Relaxed structures from a DFT study of the Σ3 (33-2)/(-1 -1 14)[1-10] asymmetric tilt grain boundary in bcc Mo

They can include metastable forms and reference structures, such as a clean host or a free molecule. Learned potentials proposed many of the starting structures, and made any amorphous part.

One form of the boundary (Mo119), relaxed in r2SCAN:
119
Lattice="4.4559 0 0 0 15.6749 0.0013 2.2279 -3.0173 26.9194" pbc="T T T"
Mo 2.228 0 0
Mo 2.228 10.45 0.008
Mo 4.456 1.43 0.672
Mo 4.456 6.651 0.67
Mo 4.456 11.88 0.672
Mo 2.228 2.852 1.343
Mo 2.228 8.08 1.341
Mo 2.228 13.295 1.355
Mo 4.456 4.27 2.014
Mo 4.456 9.503 2.011
Mo 4.456 14.728 2.018
Mo 2.228 0.483 2.669
Mo 2.228 5.703 2.69
Mo 2.228 10.924 2.703
Mo 4.456 7.12 3.321
Mo 4.456 1.901 3.363
Mo 4.456 12.353 3.369
Mo 2.228 3.324 4.024
Mo 2.228 8.558 4.035
Mo 2.228 13.757 4.012
Mo 4.456 -0.469 4.704
Mo 4.456 4.729 4.706
Mo 4.456 10.028 4.689
Mo 2.228 1.014 5.325
Mo 2.228 6.132 5.374
Mo 2.228 11.381 5.409
Mo 4.456 7.809 5.884
Mo 4.456 2.351 6.057
Mo 4.456 12.771 6.07
Mo 2.228 14.515 6.56
Mo 2.228 3.696 6.783
Mo 4.456 5.712 7.218
Mo 2.228 8.069 7.33
Mo 4.456 10.315 7.483
Mo 2.228 12.432 7.894
Mo 4.456 14.736 8.011
Mo 2.228 1.305 8.149
Mo 4.456 3.478 8.524
Mo 2.228 5.707 8.681
Mo 4.456 7.914 8.865
Mo 2.228 10.109 9.049
Mo 4.456 12.342 9.314
Mo 2.228 14.574 9.546
Mo 4.456 1.111 9.695
Mo 2.228 3.309 9.988
Mo 4.456 5.535 10.262
Mo 2.228 7.76 10.432
Mo 4.456 9.965 10.662
Mo 2.228 12.182 10.917
Mo 4.456 14.407 11.108
Mo 2.228 0.944 11.328
Mo 4.456 3.148 11.578
Mo 2.228 5.371 11.79
Mo 4.456 7.601 12.002
Mo 2.228 9.812 12.2
Mo 4.456 12.026 12.444
Mo 2.228 14.245 12.676
Mo 4.456 0.783 12.863
Mo 2.228 2.998 13.119
Mo 4.456 5.219 13.362
Mo 2.228 7.441 13.558
Mo 4.456 9.662 13.801
Mo 2.228 11.876 14.056
Mo 4.456 -1.585 14.244
Mo 2.228 0.634 14.476
Mo 4.456 2.848 14.72
Mo 2.228 5.059 14.917
Mo 4.456 7.289 15.13
Mo 2.228 9.512 15.341
Mo 4.456 11.716 15.592
Mo 2.228 -1.747 15.811
Mo 4.456 0.478 16.003
Mo 2.228 2.695 16.258
Mo 4.456 4.9 16.487
Mo 2.228 7.125 16.658
Mo 4.456 9.351 16.932
Mo 2.228 11.549 17.224
Mo 4.456 -1.915 17.374
Mo 2.228 0.318 17.606
Mo 4.456 2.551 17.871
Mo 2.228 4.746 18.054
Mo 4.456 6.953 18.239
Mo 2.228 9.182 18.395
Mo 4.456 11.355 18.77
Mo 2.228 -2.077 18.909
Mo 4.456 0.228 19.026
Mo 2.228 2.345 19.437
Mo 4.456 4.59 19.59
Mo 2.228 6.948 19.701
Mo 4.456 8.964 20.136
Mo 4.456 -1.855 20.36
Mo 2.228 -0.111 20.85
Mo 2.228 10.309 20.863
Mo 2.228 4.851 21.036
Mo 4.456 1.279 21.511
Mo 4.456 6.528 21.546
Mo 4.456 11.646 21.595
Mo 2.228 2.632 22.231
Mo 2.228 7.931 22.214
Mo 2.228 13.129 22.215
Mo 4.456 -1.097 22.908
Mo 4.456 4.102 22.885
Mo 4.456 9.335 22.895
Mo 2.228 0.307 23.551
Mo 2.228 5.54 23.599
Mo 2.228 10.759 23.556
Mo 4.456 1.736 24.217
Mo 4.456 6.957 24.23
Mo 4.456 12.177 24.251
Mo 2.228 -2.068 24.901
Mo 2.228 3.157 24.908
Mo 2.228 8.39 24.906
Mo 4.456 -0.635 25.565
Mo 4.456 4.58 25.578
Mo 4.456 9.808 25.577
Mo 2.228 0.78 26.248
Mo 2.228 6.009 26.249
Mo 2.228 11.23 26.248
Mo 4.456 2.21 26.912

One form of the boundary (Mo116), relaxed in r2SCAN:
116
Lattice="4.4559 0 0 0 15.6749 0.0156 0 5.9854 26.2554" pbc="T T T"
Mo 0 4.035 0.672
Mo 0 9.266 0.668
Mo 0 14.484 0.681
Mo 2.228 5.457 1.34
Mo 2.228 10.698 1.332
Mo 2.228 15.915 1.353
Mo 0 1.67 2.009
Mo 0 6.888 2.014
Mo 0 12.111 2.037
Mo 2.228 3.086 2.691
Mo 2.228 8.304 2.651
Mo 2.228 13.542 2.691
Mo 0 14.948 3.348
Mo 0 4.512 3.365
Mo 0 9.75 3.358
Mo 2.228 5.936 4.023
Mo 2.228 11.21 4.022
Mo 2.228 16.391 4.02
Mo 0 2.146 4.683
Mo 0 7.342 4.693
Mo 0 12.568 4.722
Mo 2.228 8.978 5.225
Mo 2.228 3.541 5.39
Mo 2.228 13.973 5.412
Mo 0 15.549 5.938
Mo 0 4.917 6.095
Mo 2.228 6.871 6.566
Mo 0 9.225 6.687
Mo 2.228 16.818 6.709
Mo 2.228 11.482 6.796
Mo 0 13.468 7.241
Mo 0 2.517 7.464
Mo 2.228 4.638 7.869
Mo 0 6.883 8.028
Mo 2.228 9.085 8.218
Mo 0 11.248 8.412
Mo 2.228 13.52 8.635
Mo 0 15.787 8.808
Mo 2.228 2.335 9.141
Mo 0 4.522 9.368
Mo 2.228 6.717 9.619
Mo 0 8.93 9.8
Mo 2.228 11.154 9.983
Mo 0 13.376 10.194
Mo 2.228 15.599 10.325
Mo 0 17.808 10.633
Mo 2.228 4.348 10.938
Mo 0 6.561 11.15
Mo 2.228 8.781 11.372
Mo 0 11.005 11.544
Mo 2.228 13.223 11.744
Mo 0 15.432 11.96
Mo 2.228 17.644 12.208
Mo 0 4.19 12.48
Mo 2.228 6.411 12.753
Mo 0 8.624 12.93
Mo 2.228 10.843 13.125
Mo 0 13.062 13.319
Mo 2.228 15.275 13.496
Mo 0 17.496 13.769
Mo 2.228 4.042 14.041
Mo 0 6.255 14.289
Mo 2.228 8.464 14.505
Mo 0 10.681 14.706
Mo 2.228 12.905 14.878
Mo 0 15.125 15.099
Mo 2.228 17.339 15.311
Mo 0 3.879 15.617
Mo 2.228 6.088 15.924
Mo 0 8.311 16.055
Mo 2.228 10.533 16.267
Mo 0 12.757 16.449
Mo 2.228 14.97 16.63
Mo 0 17.165 16.881
Mo 2.228 19.352 17.109
Mo 0 5.899 17.441
Mo 2.228 8.167 17.615
Mo 0 10.438 17.837
Mo 2.228 12.602 18.032
Mo 0 14.803 18.222
Mo 2.228 17.048 18.38
Mo 0 19.169 18.785
Mo 0 8.218 19.008
Mo 2.228 4.868 19.541
Mo 2.228 10.204 19.454
Mo 0 12.461 19.563
Mo 2.228 14.815 19.683
Mo 0 16.769 20.154
Mo 0 6.137 20.312
Mo 2.228 7.713 20.837
Mo 2.228 18.145 20.859
Mo 2.228 12.708 21.024
Mo 0 9.118 21.527
Mo 0 14.344 21.556
Mo 0 19.54 21.566
Mo 2.228 5.295 22.229
Mo 2.228 10.476 22.227
Mo 2.228 15.75 22.227
Mo 0 6.738 22.901
Mo 0 11.936 22.891
Mo 0 17.174 22.884
Mo 2.228 8.145 23.558
Mo 2.228 13.382 23.599
Mo 2.228 18.6 23.559
Mo 0 9.576 24.212
Mo 0 14.798 24.236
Mo 0 20.017 24.24
Mo 2.228 5.772 24.896
Mo 2.228 10.988 24.917
Mo 2.228 16.229 24.909
Mo 0 7.203 25.569
Mo 0 12.42 25.581
Mo 0 17.651 25.577
Mo 2.228 8.599 26.254
Mo 2.228 13.823 26.255
Mo 2.228 19.073 26.25

One form of the boundary (Mo118), relaxed in r2SCAN:
118
Lattice="4.4559 0 0 0 15.6749 0.0117 0 5.1689 26.7127" pbc="T T T"
Mo 2.228 2.594 0.072
Mo 0 9.266 0.623
Mo 0 14.5 0.633
Mo 0 4.019 0.751
Mo 2.228 10.706 1.26
Mo 2.228 5.443 1.419
Mo 2.228 15.915 1.362
Mo 0 12.135 1.915
Mo 0 1.656 2.071
Mo 0 6.864 2.056
Mo 2.228 13.568 2.631
Mo 2.228 8.319 2.662
Mo 2.228 3.063 2.788
Mo 0 9.746 3.234
Mo 0 14.962 3.329
Mo 0 4.473 3.462
Mo 2.228 11.214 3.916
Mo 2.228 5.905 4.109
Mo 2.228 16.354 4.115
Mo 0 12.679 4.574
Mo 0 7.367 4.701
Mo 0 2.109 4.77
Mo 2.228 8.825 5.306
Mo 2.228 13.926 5.387
Mo 2.228 3.478 5.52
Mo 0 10.526 5.725
Mo 0 15.515 5.995
Mo 0 4.854 6.149
Mo 2.228 6.485 6.723
Mo 0 8.588 7.13
Mo 2.228 11.009 7.103
Mo 0 13.251 7.272
Mo 2.228 15.611 7.483
Mo 0 2.209 7.614
Mo 2.228 4.271 8.076
Mo 0 6.422 8.393
Mo 2.228 8.646 8.554
Mo 0 10.883 8.667
Mo 2.228 13.147 8.744
Mo 0 15.378 8.997
Mo 2.228 1.908 9.213
Mo 0 4.088 9.558
Mo 2.228 6.29 9.886
Mo 0 8.518 10.119
Mo 2.228 10.751 10.22
Mo 0 12.982 10.373
Mo 2.228 15.204 10.571
Mo 0 17.403 10.838
Mo 2.228 3.923 11.163
Mo 0 6.134 11.452
Mo 2.228 8.362 11.652
Mo 0 10.592 11.788
Mo 2.228 12.821 11.916
Mo 0 15.037 12.139
Mo 2.228 17.243 12.387
Mo 0 3.768 12.708
Mo 2.228 5.98 12.995
Mo 0 8.2 13.203
Mo 2.228 10.432 13.354
Mo 0 12.664 13.506
Mo 2.228 14.884 13.714
Mo 0 17.095 14.001
Mo 2.228 3.621 14.322
Mo 0 5.826 14.57
Mo 2.228 8.042 14.792
Mo 0 10.271 14.921
Mo 2.228 12.502 15.057
Mo 0 14.729 15.256
Mo 2.228 16.941 15.545
Mo 0 3.46 15.871
Mo 2.228 5.66 16.138
Mo 0 7.882 16.336
Mo 2.228 10.113 16.489
Mo 0 12.346 16.59
Mo 2.228 14.574 16.823
Mo 0 16.776 17.15
Mo 2.228 18.955 17.496
Mo 0 5.486 17.712
Mo 2.228 7.717 17.965
Mo 0 9.98 18.042
Mo 2.228 12.218 18.154
Mo 0 14.442 18.316
Mo 2.228 16.593 18.633
Mo 0 18.655 19.094
Mo 2.228 5.252 19.226
Mo 0 7.613 19.437
Mo 2.228 9.854 19.606
Mo 0 12.276 19.579
Mo 2.228 14.379 19.986
Mo 0 16.01 20.559
Mo 0 5.349 20.714
Mo 0 10.338 20.984
Mo 2.228 17.386 21.189
Mo 2.228 6.938 21.322
Mo 2.228 12.038 21.403
Mo 0 18.755 21.938
Mo 0 13.497 22.008
Mo 0 8.185 22.135
Mo 2.228 4.51 22.594
Mo 2.228 14.959 22.599
Mo 2.228 9.65 22.793
Mo 0 16.391 23.247
Mo 0 5.902 23.38
Mo 0 11.118 23.475
Mo 2.228 17.801 23.921
Mo 2.228 12.545 24.047
Mo 2.228 7.295 24.077
Mo 0 19.208 24.638
Mo 0 14 24.653
Mo 0 8.728 24.794
Mo 2.228 4.949 25.347
Mo 2.228 15.421 25.29
Mo 2.228 10.158 25.449
Mo 0 16.844 25.957
Mo 0 6.364 26.076
Mo 0 11.598 26.086
Mo 2.228 18.269 26.637
Mo 2.228 13.006 26.713

One form of the boundary (Mo232), relaxed in r2SCAN:
232
Lattice="8.9117 0 -0.0051 0 15.6749 0.0019 -2.2117 3.3921 26.2458" pbc="T T T"
Mo 2.228 5.233 0.007
Mo 6.684 5.231 0.004
Mo 6.684 15.671 0.002
Mo 0.001 1.435 0.671
Mo 4.454 1.435 0.671
Mo 0.004 6.654 0.675
Mo 4.452 6.654 0.675
Mo -0.004 11.865 0.664
Mo 4.46 11.865 0.664
Mo 6.684 2.857 1.342
Mo 2.228 13.3 1.328
Mo 6.684 13.301 1.327
Mo 2.228 2.862 1.367
Mo 2.228 8.068 1.359
Mo 6.684 8.071 1.356
Mo 0.015 4.283 2.027
Mo 4.441 4.283 2.027
Mo 0.004 9.482 2.034
Mo 4.452 9.482 2.034
Mo 0.004 14.734 1.982
Mo 4.452 14.735 1.981
Mo 2.228 0.488 2.691
Mo 6.684 0.495 2.67
Mo 2.228 5.697 2.718
Mo 6.684 5.711 2.675
Mo 2.228 10.918 2.685
Mo 6.684 10.923 2.688
Mo 0.016 1.909 3.35
Mo 4.44 1.909 3.349
Mo -0.003 12.343 3.298
Mo 4.46 12.343 3.298
Mo 0.017 7.11 3.396
Mo 4.439 7.11 3.396
Mo 6.684 3.329 3.976
Mo 2.229 13.792 3.988
Mo 6.684 13.81 3.992
Mo 2.228 3.288 4.127
Mo 2.229 8.508 4.076
Mo 6.684 8.542 4.052
Mo -0.022 15.29 4.639
Mo 4.478 15.292 4.639
Mo 0.049 4.732 4.702
Mo 4.408 4.732 4.703
Mo 0.004 9.962 4.711
Mo 4.453 9.962 4.711
Mo 6.684 6.219 5.337
Mo 2.228 11.388 5.346
Mo 2.228 0.858 5.436
Mo 6.685 0.98 5.36
Mo 6.685 11.394 5.355
Mo 2.229 6.077 5.484
Mo 0.007 13.126 5.817
Mo 4.45 13.128 5.818
Mo -0.008 2.372 6.056
Mo 4.465 2.373 6.057
Mo 0.025 7.48 6.097
Mo 4.432 7.479 6.097
Mo 6.686 4.056 6.49
Mo 2.228 9.02 6.745
Mo 6.686 9.002 6.739
Mo 0.002 11.111 7.171
Mo 4.456 11.111 7.169
Mo 2.229 13.467 7.242
Mo 6.684 13.455 7.242
Mo 0.001 15.695 7.406
Mo 4.456 15.695 7.406
Mo 2.23 2.359 7.635
Mo 0.11 4.626 7.705
Mo 4.349 4.625 7.707
Mo 6.683 2.077 7.842
Mo 6.685 6.676 8.06
Mo 2.229 6.766 8.085
Mo -0.008 8.897 8.417
Mo 4.466 8.897 8.417
Mo 2.229 11.117 8.61
Mo 6.685 11.117 8.605
Mo 0.007 13.333 8.785
Mo 4.45 13.333 8.785
Mo 2.23 15.573 8.891
Mo 6.684 15.498 8.982
Mo 0.036 2.097 9.189
Mo 4.422 2.098 9.193
Mo 2.23 4.355 9.334
Mo 6.684 4.311 9.383
Mo -0.005 6.53 9.584
Mo 4.463 6.53 9.585
Mo 2.229 8.738 9.902
Mo 6.685 8.727 9.894
Mo 0.001 10.963 10.183
Mo 4.457 10.961 10.181
Mo 2.229 13.193 10.353
Mo 6.684 13.184 10.364
Mo 0.01 15.398 10.565
Mo 4.447 15.398 10.567
Mo 2.228 1.946 10.748
Mo 6.685 1.926 10.802
Mo 4.451 4.149 10.941
Mo 0.006 4.151 10.933
Mo 6.684 6.349 11.184
Mo 2.229 6.358 11.193
Mo -0.002 8.568 11.461
Mo 4.459 8.567 11.459
Mo 2.23 10.806 11.695
Mo 6.684 10.8 11.691
Mo 0.003 13.031 11.917
Mo 4.454 13.031 11.914
Mo 2.228 15.248 12.106
Mo 6.685 15.239 12.133
Mo 0.005 1.78 12.322
Mo 4.453 1.776 12.334
Mo 2.23 3.99 12.512
Mo 6.683 3.983 12.522
Mo -0.001 6.197 12.737
Mo 4.459 6.196 12.741
Mo 2.229 8.42 12.991
Mo 6.684 8.415 12.987
Mo 0.001 10.655 13.257
Mo 4.456 10.65 13.253
Mo 2.227 12.874 13.503
Mo 6.686 12.873 13.507
Mo 0.002 15.087 13.722
Mo 4.455 15.08 13.732
Mo 2.232 17.294 13.91
Mo 6.68 17.29 13.922
Mo 0 3.832 14.111
Mo 4.457 3.823 14.138
Mo 2.231 6.039 14.33
Mo 6.682 6.04 14.327
Mo 4.455 8.264 14.549
Mo 0.001 8.27 14.553
Mo 2.226 10.503 14.785
Mo 6.687 10.502 14.783
Mo 0.001 12.721 15.06
Mo 4.456 12.712 15.052
Mo 2.234 14.921 15.303
Mo 6.679 14.919 15.311
Mo 0 17.144 15.442
Mo 4.457 17.124 15.496
Mo 2.238 3.672 15.677
Mo 6.675 3.672 15.679
Mo 0.001 5.886 15.88
Mo 4.456 5.877 15.891
Mo 2.229 8.109 16.063
Mo 6.684 8.108 16.061
Mo 4.456 10.332 16.343
Mo 0 10.343 16.35
Mo 2.222 12.54 16.659
Mo 6.69 12.54 16.66
Mo 4.456 14.715 16.911
Mo 0.001 14.759 16.861
Mo 2.263 16.973 17.052
Mo 6.65 16.974 17.055
Mo 0.001 3.572 17.262
Mo 4.456 3.497 17.353
Mo 2.235 5.737 17.459
Mo 6.678 5.737 17.459
Mo 0 7.953 17.639
Mo 4.456 7.954 17.634
Mo 2.219 10.173 17.827
Mo 6.693 10.173 17.827
Mo 4.456 12.304 18.159
Mo 0 12.394 18.184
Mo 0.002 16.993 18.403
Mo 2.336 14.445 18.537
Mo 6.575 14.444 18.539
Mo 4.455 16.711 18.609
Mo 2.229 3.375 18.838
Mo 6.684 3.375 18.838
Mo 0.001 5.615 19.002
Mo 4.456 5.603 19.002
Mo 2.229 7.959 19.075
Mo 6.683 7.959 19.073
Mo 4.457 10.05 19.499
Mo 0 10.068 19.505
Mo 0 15.014 19.754
Mo 2.253 11.591 20.147
Mo 6.66 11.59 20.147
Mo 2.22 16.697 20.187
Mo 6.693 16.698 20.188
Mo 2.235 5.942 20.426
Mo 6.678 5.944 20.427
Mo 4.456 12.994 20.76
Mo 4.457 18.212 20.808
Mo 0 7.676 20.889
Mo 4.457 7.682 20.898
Mo 0.001 12.851 20.908
Mo 0 18.09 20.885
Mo 2.232 9.108 21.533
Mo 6.681 9.108 21.533
Mo 2.277 14.338 21.542
Mo 6.636 14.338 21.543
Mo 2.207 3.778 21.605
Mo 6.707 3.78 21.605
Mo 4.457 15.782 22.117
Mo 0.001 10.528 22.192
Mo 4.456 10.562 22.168
Mo 0.001 5.26 22.252
Mo 4.456 5.278 22.256
Mo 0.001 15.741 22.268
Mo 2.246 11.96 22.848
Mo 6.668 11.96 22.848
Mo 2.225 6.727 22.946
Mo 6.688 6.727 22.946
Mo 2.245 17.161 22.895
Mo 6.669 17.162 22.894
Mo 4.457 13.373 23.526
Mo 0.001 8.147 23.556
Mo 4.457 8.152 23.559
Mo 0.001 13.36 23.569
Mo 0.001 18.575 23.574
Mo 4.457 18.582 23.553
Mo 2.233 9.589 24.21
Mo 6.681 9.588 24.21
Mo 2.244 14.787 24.217
Mo 6.67 14.787 24.217
Mo 2.233 4.336 24.263
Mo 6.681 4.336 24.263
Mo 0.001 5.769 24.917
Mo 4.457 5.77 24.916
Mo 0.001 10.999 24.888
Mo 4.457 11.002 24.885
Mo 0.001 16.213 24.902
Mo 4.457 16.208 24.877
Mo 2.225 7.205 25.58
Mo 6.689 7.205 25.58
Mo 2.233 12.416 25.569
Mo 6.681 12.416 25.569
Mo 2.231 17.635 25.573
Mo 6.684 17.635 25.573
Mo 0.001 3.399 26.242
Mo 0.001 13.839 26.24
Mo 4.457 13.837 26.237
